Relaxed structures from a DFT study of Sc(cyclo[CCHCHCHCH])(Me-amd)Cp adsorbed on Al/Sc-terminated Al3Sc(111)

They can include metastable forms and reference structures, such as a clean host or a free molecule. Learned potentials proposed many of the starting structures, and made any amorphous part.

A slab (Al84C14H18N2Sc29), relaxed in rev-vdW-DF2 with the first 56 atoms held:
147
Lattice="15.3199 0 0 -7.66 13.2674 0 0 0 27.5" pbc="T T F"
Sc 0 0 6
Al 7.66 0 6
Al 2.736 0.948 6
Al 10.396 0.948 6
Sc 5.471 1.895 6
Al 13.131 1.895 6
Al 0.547 2.843 6
Al 8.207 2.843 6
Al 3.283 3.791 6
Sc 10.943 3.791 6
Al -1.641 4.738 6
Al 6.019 4.738 6
Sc 1.094 5.686 6
Al 8.754 5.686 6
Al -3.83 6.634 6
Al 3.83 6.634 6
Al -1.094 7.581 6
Sc 6.566 7.581 6
Al 1.641 8.529 6
Al 9.301 8.529 6
Sc -3.283 9.477 6
Al 4.377 9.477 6
Al -0.547 10.424 6
Al 7.113 10.424 6
Al -5.471 11.372 6
Sc 2.189 11.372 6
Al -2.736 12.32 6
Al 4.924 12.32 6
Al 6.019 0.316 8.364
Al 13.678 0.316 8.364
Al 1.094 1.264 8.364
Sc 8.754 1.264 8.364
Al 3.83 2.211 8.364
Al 11.49 2.211 8.364
Sc -1.094 3.159 8.364
Al 6.566 3.159 8.364
Al 1.641 4.107 8.364
Al 9.301 4.107 8.364
Sc 4.377 5.054 8.364
Al 12.037 5.054 8.364
Al -0.547 6.002 8.364
Al 7.113 6.002 8.364
Al 2.189 6.95 8.364
Sc 9.848 6.95 8.364
Al -2.736 7.897 8.364
Al 4.924 7.897 8.364
Sc 0 8.845 8.364
Al 7.66 8.845 8.364
Al -4.924 9.793 8.364
Al 2.736 9.793 8.364
Al -2.189 10.74 8.364
Sc 5.471 10.74 8.364
Al 0.547 11.688 8.364
Al 8.207 11.688 8.364
Sc -4.377 12.636 8.364
Al 3.283 12.636 8.364
Sc 12.043 0.636 10.729
Sc 2.198 2.53 10.747
Sc 7.664 4.424 10.713
Sc -2.19 6.321 10.72
Al 5.459 6.324 10.731
Sc 3.288 8.217 10.73
Sc 8.757 10.114 10.733
Sc -1.085 12.004 10.706
Al -6.016 12.939 10.722
Al 4.401 0.644 10.788
Al -0.556 1.622 10.782
Al 7.114 1.579 10.799
Al 9.835 2.503 10.774
Al 4.91 3.502 10.838
Al 12.62 3.47 10.778
Al 0.005 4.414 10.833
Al 2.724 5.386 10.784
Al 10.383 5.408 10.781
Al 0.545 7.278 10.787
Al 8.245 7.269 10.773
Al -4.401 8.193 10.773
Al -1.613 9.163 10.757
Al 6.012 9.202 10.766
Al 1.074 10.086 10.777
Al -3.842 11.093 10.764
Al 3.865 11.057 10.778
Al 6.543 11.983 10.768
Al 1.634 12.991 10.778
Al 2.687 0.824 13.021
Sc 6.569 7.607 13.042
Sc 7.654 13.261 13.046
Sc 10.944 3.793 13.065
Al 6.038 4.852 13.056
Al -1.11 7.682 13.127
Sc -3.294 9.484 13.051
Sc 2.195 11.387 13.064
Al -2.75 12.263 13.135
Al 7.711 0.011 13.205
Al 8.285 2.807 13.161
Al -1.681 4.694 13.175
Al 3.867 6.598 13.181
Al 1.615 8.601 13.194
Al 10.397 0.954 13.27
Sc 5.448 1.928 13.337
Al 13.15 1.907 13.274
Al 0.539 2.861 13.335
Al 3.192 3.84 13.264
Sc 1.055 5.738 13.306
Al 8.759 5.706 13.283
Al 11.469 6.645 13.274
Al 9.303 8.514 13.269
Al 4.378 9.495 13.28
Al -0.544 10.44 13.284
Al 7.097 10.434 13.277
Al -5.465 11.387 13.265
Al 4.938 12.3 13.264
C 3.984 2.955 15.026
H 3.113 0.886 15.343
C 3.998 1.521 15.273
C 5.327 3.378 15.38
H 5.656 4.417 15.446
C 5.283 1.114 15.728
N 0.939 5.974 15.669
H -0.772 7.28 15.728
C 6.103 2.266 15.793
H -1.114 5.543 15.833
H 5.561 0.111 16.046
Sc 2.08 4.043 16.015
H 7.134 2.297 16.139
C -0.408 6.324 16.149
C 1.963 6.633 16.309
N 3.085 5.95 16.39
H 4.731 7.28 16.393
H 0.926 8.52 16.48
H 1.12 1.081 16.577
H 2.682 8.598 16.775
C 1.778 7.991 16.923
H -0.745 2.977 16.951
C 4.262 6.506 17.029
C 1.252 1.992 17.16
H 4.999 5.708 17.182
H -0.451 6.4 17.248
C 0.264 2.99 17.36
C 2.428 2.391 17.846
H 3.368 1.846 17.881
H 4.038 6.956 18.011
H 1.61 7.904 18.011
C 0.83 4.003 18.174
C 2.169 3.638 18.467
H 0.323 4.898 18.525
H 2.871 4.209 19.072

A slab (Al84C14H18N2Sc29), relaxed in rev-vdW-DF2 with the first 56 atoms held:
147
Lattice="15.3199 0 0 -7.66 13.2674 0 0 0 27.5" pbc="T T F"
Sc 0 0 6
Al 7.66 0 6
Al 2.736 0.948 6
Al 10.396 0.948 6
Sc 5.471 1.895 6
Al 13.131 1.895 6
Al 0.547 2.843 6
Al 8.207 2.843 6
Al 3.283 3.791 6
Sc 10.943 3.791 6
Al -1.641 4.738 6
Al 6.019 4.738 6
Sc 1.094 5.686 6
Al 8.754 5.686 6
Al -3.83 6.634 6
Al 3.83 6.634 6
Al -1.094 7.581 6
Sc 6.566 7.581 6
Al 1.641 8.529 6
Al 9.301 8.529 6
Sc -3.283 9.477 6
Al 4.377 9.477 6
Al -0.547 10.424 6
Al 7.113 10.424 6
Al -5.471 11.372 6
Sc 2.189 11.372 6
Al -2.736 12.32 6
Al 4.924 12.32 6
Al 6.019 0.316 8.364
Al 13.678 0.316 8.364
Al 1.094 1.264 8.364
Sc 8.754 1.264 8.364
Al 3.83 2.211 8.364
Al 11.49 2.211 8.364
Sc -1.094 3.159 8.364
Al 6.566 3.159 8.364
Al 1.641 4.107 8.364
Al 9.301 4.107 8.364
Sc 4.377 5.054 8.364
Al 12.037 5.054 8.364
Al -0.547 6.002 8.364
Al 7.113 6.002 8.364
Al 2.189 6.95 8.364
Sc 9.848 6.95 8.364
Al -2.736 7.897 8.364
Al 4.924 7.897 8.364
Sc 0 8.845 8.364
Al 7.66 8.845 8.364
Al -4.924 9.793 8.364
Al 2.736 9.793 8.364
Al -2.189 10.74 8.364
Sc 5.471 10.74 8.364
Al 0.547 11.688 8.364
Al 8.207 11.688 8.364
Sc -4.377 12.636 8.364
Al 3.283 12.636 8.364
Sc 12.05 0.643 10.709
Al 7.119 1.592 10.725
Sc 2.197 2.525 10.738
Sc 7.661 4.418 10.736
Al 0.546 7.258 10.709
Sc 3.286 8.212 10.716
Sc 8.748 10.115 10.71
Al 4.354 0.601 10.78
Al -0.548 1.612 10.778
Al 9.827 2.506 10.768
Al 4.916 3.501 10.766
Al 12.628 3.481 10.775
Al -0.02 4.396 10.763
Al 2.783 5.354 10.761
Al 10.387 5.392 10.753
Sc -2.173 6.347 10.801
Al 5.453 6.288 10.774
Al 8.231 7.254 10.761
Al -4.392 8.215 10.759
Al -1.651 9.162 10.751
Al 6.009 9.193 10.761
Al 1.08 10.097 10.825
Al -3.835 11.082 10.816
Al 3.83 11.067 10.793
Sc -1.09 11.998 10.762
Al 6.535 11.975 10.786
Al -5.983 12.947 10.783
Al 1.66 12.941 10.783
Al 7.667 0.137 13.039
Sc 5.468 1.897 13.048
Sc 1.097 5.659 13.016
Al 1.603 8.404 13.027
Sc 0.003 0.003 13.067
Al 10.419 1.015 13.145
Sc 10.944 3.791 13.053
Al 11.376 6.581 13.121
Sc 6.549 7.573 13.053
Al 9.237 8.477 13.117
Al 4.465 9.497 13.148
Sc -3.331 9.431 13.18
Al -0.634 10.379 13.191
Al -5.482 11.403 13.223
Al 4.964 12.315 13.212
Al 2.755 0.92 13.278
Al 13.155 1.912 13.277
Al 0.546 2.838 13.276
Al 8.213 2.831 13.268
Al 3.301 3.806 13.278
Al -1.624 4.699 13.263
Al 5.994 4.738 13.278
Al 8.737 5.689 13.294
Al 3.823 6.612 13.269
Al 7.107 10.429 13.277
Sc 2.164 11.371 13.314
Al -2.743 12.278 13.395
Al -1.026 7.622 13.474
C 0.461 10.809 14.967
C 0.864 12.178 15.239
C 1.627 10.024 15.335
H 0.173 13.022 15.326
H 1.667 8.934 15.403
N -3.397 8.68 15.518
N -1.342 7.691 15.658
C 2.203 12.209 15.718
H 9.889 8.074 15.792
H -5.135 9.825 15.777
C 2.671 10.876 15.781
Sc -1.553 9.999 15.89
H 0.599 7.009 16.04
C -2.652 7.675 16.02
H 2.749 13.094 16.04
H -0.628 5.731 16.142
C -4.73 8.863 16.115
H 3.648 10.558 16.14
C -0.428 6.792 16.372
H -2.744 5.655 16.699
H 11.041 6.54 16.872
C -3.19 6.627 16.949
H -1.609 12.922 17.032
H -4.69 8.87 17.216
H -0.482 6.937 17.464
H -3.826 11.479 17.499
C -1.634 11.92 17.457
C -2.805 11.158 17.699
C -0.513 11.145 17.849
H 0.529 11.444 17.784
H -2.928 6.852 17.997
C -2.406 9.914 18.249
C -0.989 9.9 18.327
H -3.069 9.119 18.581
H -0.374 9.09 18.716

A slab (Al84C14H18N2Sc29), relaxed in rev-vdW-DF2 with the first 56 atoms held:
147
Lattice="15.3199 0 0 -7.66 13.2674 0 0 0 27.5" pbc="T T F"
Sc 0 0 6
Al 7.66 0 6
Al 2.736 0.948 6
Al 10.396 0.948 6
Sc 5.471 1.895 6
Al 13.131 1.895 6
Al 0.547 2.843 6
Al 8.207 2.843 6
Al 3.283 3.791 6
Sc 10.943 3.791 6
Al -1.641 4.738 6
Al 6.019 4.738 6
Sc 1.094 5.686 6
Al 8.754 5.686 6
Al -3.83 6.634 6
Al 3.83 6.634 6
Al -1.094 7.581 6
Sc 6.566 7.581 6
Al 1.641 8.529 6
Al 9.301 8.529 6
Sc -3.283 9.477 6
Al 4.377 9.477 6
Al -0.547 10.424 6
Al 7.113 10.424 6
Al -5.471 11.372 6
Sc 2.189 11.372 6
Al -2.736 12.32 6
Al 4.924 12.32 6
Al 6.019 0.316 8.364
Al 13.678 0.316 8.364
Al 1.094 1.264 8.364
Sc 8.754 1.264 8.364
Al 3.83 2.211 8.364
Al 11.49 2.211 8.364
Sc -1.094 3.159 8.364
Al 6.566 3.159 8.364
Al 1.641 4.107 8.364
Al 9.301 4.107 8.364
Sc 4.377 5.054 8.364
Al 12.037 5.054 8.364
Al -0.547 6.002 8.364
Al 7.113 6.002 8.364
Al 2.189 6.95 8.364
Sc 9.848 6.95 8.364
Al -2.736 7.897 8.364
Al 4.924 7.897 8.364
Sc 0 8.845 8.364
Al 7.66 8.845 8.364
Al -4.924 9.793 8.364
Al 2.736 9.793 8.364
Al -2.189 10.74 8.364
Sc 5.471 10.74 8.364
Al 0.547 11.688 8.364
Al 8.207 11.688 8.364
Sc -4.377 12.636 8.364
Al 3.283 12.636 8.364
Al 4.381 0.615 10.732
Sc 12.039 0.627 10.716
Al 12.585 3.495 10.717
Sc 7.656 4.422 10.731
Sc -2.192 6.315 10.741
Sc 3.292 8.217 10.709
Sc 8.76 10.098 10.708
Sc -1.093 12.006 10.73
Al -0.548 1.607 10.829
Al 7.151 1.576 10.771
Sc 2.175 2.524 10.755
Al 9.822 2.508 10.773
Al 4.908 3.515 10.776
Al -0.02 4.442 10.81
Al 2.736 5.371 10.807
Al 10.379 5.403 10.766
Al 5.449 6.29 10.784
Al 0.548 7.28 10.785
Al 8.238 7.255 10.778
Al -4.395 8.187 10.774
Al -1.604 9.154 10.776
Al 6.012 9.203 10.781
Al 1.078 10.096 10.76
Al 3.866 11.046 10.757
Al -3.838 11.09 10.773
Al 6.582 12 10.794
Al -6.03 12.943 10.785
Al 1.628 12.983 10.774
Sc 5.494 1.894 13.044
Al 13.046 1.993 13.021
Sc 10.931 3.816 13.041
Al 2.86 0.872 13.052
Sc 6.58 7.584 13.064
Al 1.624 8.606 13.132
Sc -3.277 9.476 13.061
Sc 2.194 11.386 13.053
Al 4.896 12.226 13.121
Al 0.531 2.952 13.247
Al 3.316 3.795 13.221
Al 3.889 6.63 13.19
Al -1.105 7.641 13.198
Al 7.097 10.398 13.205
Al -5.42 11.335 13.172
Sc 0.015 0.034 13.317
Al 7.681 0.024 13.274
Al 10.391 0.968 13.271
Al 8.22 2.827 13.274
Al 6.009 4.743 13.292
Al -1.631 4.756 13.3
Sc 1.116 5.748 13.289
Al 8.765 5.705 13.276
Al 11.474 6.643 13.272
Al 9.312 8.511 13.27
Al 4.393 9.48 13.277
Al -0.536 10.421 13.271
Al -2.736 12.318 13.273
C 0.166 1.812 15.004
C 14.246 1.08 15.237
H 13.251 1.53 15.305
C 1.2 0.863 15.361
H 2.263 1.098 15.432
N 1.311 5.93 15.668
C 6.875 13.039 15.709
H 1.636 8.057 15.758
C -7.039 12.899 15.771
H -0.05 7.523 15.867
Sc 0.159 4.005 15.983
H 6.144 12.297 16.026
H -6.498 12.022 16.123
C 0.975 7.273 16.172
C 2.375 5.338 16.306
H 4.293 3.252 16.43
N 2.32 4.023 16.363
H 12.419 3.445 16.543
H 3.525 7.153 16.527
H 4.439 5.645 16.788
C 3.471 6.141 16.946
C 3.362 3.263 17.028
H -2.102 5.976 16.97
H 3.029 2.224 17.149
C -2.034 3.745 17.131
H 1.029 7.328 17.273
C -1.616 5.082 17.358
H 14.149 1.794 17.815
C -1.129 2.88 17.799
H 3.6 3.661 18.029
H 3.311 6.22 18.035
C -0.454 5.04 18.169
C -0.148 3.681 18.434
H 0.101 5.899 18.536
H 0.687 3.315 19.029

A slab (Al84C14H18N2Sc29), relaxed in rev-vdW-DF2 with the first 56 atoms held:
147
Lattice="15.3199 0 0 -7.66 13.2674 0 0 0 27.5" pbc="T T F"
Sc 0 0 6
Al 7.66 0 6
Al 2.736 0.948 6
Al 10.396 0.948 6
Sc 5.471 1.895 6
Al 13.131 1.895 6
Al 0.547 2.843 6
Al 8.207 2.843 6
Al 3.283 3.791 6
Sc 10.943 3.791 6
Al -1.641 4.738 6
Al 6.019 4.738 6
Sc 1.094 5.686 6
Al 8.754 5.686 6
Al -3.83 6.634 6
Al 3.83 6.634 6
Al -1.094 7.581 6
Sc 6.566 7.581 6
Al 1.641 8.529 6
Al 9.301 8.529 6
Sc -3.283 9.477 6
Al 4.377 9.477 6
Al -0.547 10.424 6
Al 7.113 10.424 6
Al -5.471 11.372 6
Sc 2.189 11.372 6
Al -2.736 12.32 6
Al 4.924 12.32 6
Al 6.019 0.316 8.364
Al 13.678 0.316 8.364
Al 1.094 1.264 8.364
Sc 8.754 1.264 8.364
Al 3.83 2.211 8.364
Al 11.49 2.211 8.364
Sc -1.094 3.159 8.364
Al 6.566 3.159 8.364
Al 1.641 4.107 8.364
Al 9.301 4.107 8.364
Sc 4.377 5.054 8.364
Al 12.037 5.054 8.364
Al -0.547 6.002 8.364
Al 7.113 6.002 8.364
Al 2.189 6.95 8.364
Sc 9.848 6.95 8.364
Al -2.736 7.897 8.364
Al 4.924 7.897 8.364
Sc 0 8.845 8.364
Al 7.66 8.845 8.364
Al -4.924 9.793 8.364
Al 2.736 9.793 8.364
Al -2.189 10.74 8.364
Sc 5.471 10.74 8.364
Al 0.547 11.688 8.364
Al 8.207 11.688 8.364
Sc -4.377 12.636 8.364
Al 3.283 12.636 8.364
Sc 12.048 0.63 10.738
Sc 2.191 2.527 10.731
Al 10.382 5.361 10.715
Sc -2.183 6.326 10.72
Sc 3.286 8.22 10.711
Sc -1.084 12.016 10.712
Al -6.003 12.964 10.731
Al 4.355 0.61 10.777
Al -0.555 1.615 10.76
Al 7.151 1.581 10.775
Al 9.831 2.498 10.773
Al 4.919 3.506 10.775
Al 12.621 3.466 10.771
Al -0.02 4.395 10.777
Sc 7.67 4.427 10.752
Al 2.76 5.359 10.756
Al 5.459 6.3 10.762
Al 8.208 7.245 10.792
Al 0.549 7.297 10.754
Al -4.395 8.207 10.818
Al -1.638 9.179 10.789
Al 6.022 9.16 10.78
Al 1.065 10.081 10.788
Sc 8.747 10.108 10.792
Al -3.816 11.053 10.783
Al 3.866 11.059 10.771
Al 6.542 11.98 10.773
Al 1.643 12.982 10.776
Sc 0.006 0.024 13.03
Sc 10.933 3.776 13.042
Al 11.446 6.518 13.024
Sc 5.482 1.904 13.06
Sc 1.092 5.683 13.052
Al 3.788 6.567 13.106
Al -0.976 7.612 13.121
Al 4.375 9.546 13.127
Sc 2.198 11.386 13.063
Al -5.453 11.539 13.054
Al 5.987 4.718 13.232
Sc 6.517 7.574 13.17
Al 9.239 8.455 13.186
Al -0.501 10.428 13.211
Al -2.712 12.385 13.173
Al 7.685 0.027 13.271
Al 2.751 0.956 13.272
Al 10.395 0.953 13.278
Al 13.154 1.927 13.275
Al 8.218 2.828 13.279
Al 0.53 2.857 13.278
Al 3.29 3.804 13.28
Al -1.648 4.732 13.272
Al 1.656 8.543 13.283
Sc -3.3 9.47 13.305
Al 4.962 12.308 13.277
Al 8.732 5.705 13.363
Al 7.145 10.431 13.516
C -4.964 8.815 14.976
C -3.772 8.009 15.216
H -3.763 6.917 15.298
C -4.553 10.153 15.347
H -5.212 11.018 15.435
N 6.047 8.091 15.543
H 5.259 6.157 15.725
C -2.716 8.83 15.695
N 7.176 10.074 15.7
H 4.029 7.437 15.811
C -3.195 10.158 15.766
Sc 8.312 8.029 15.867
H -1.731 8.487 16.008
H 8.299 11.816 16.021
C 5.055 7.163 16.111
C 6.12 9.313 16.101
H -2.638 11.021 16.125
H 6.569 12.027 16.338
C 7.412 11.322 16.441
H 4.765 10.818 16.732
H 10.048 5.614 16.858
C 5.129 9.843 17.093
H 5.104 7.125 17.211
H 4.268 9.181 17.22
H 7.411 5.4 17.339
C 9.427 6.373 17.332
H 7.592 11.133 17.512
C 8.034 6.259 17.583
H -4.452 8.037 17.745
C 9.857 7.642 17.795
H 5.596 10.015 18.075
C 7.609 7.459 18.207
C 8.731 8.319 18.323
H 6.604 7.677 18.56
H 8.737 9.312 18.769
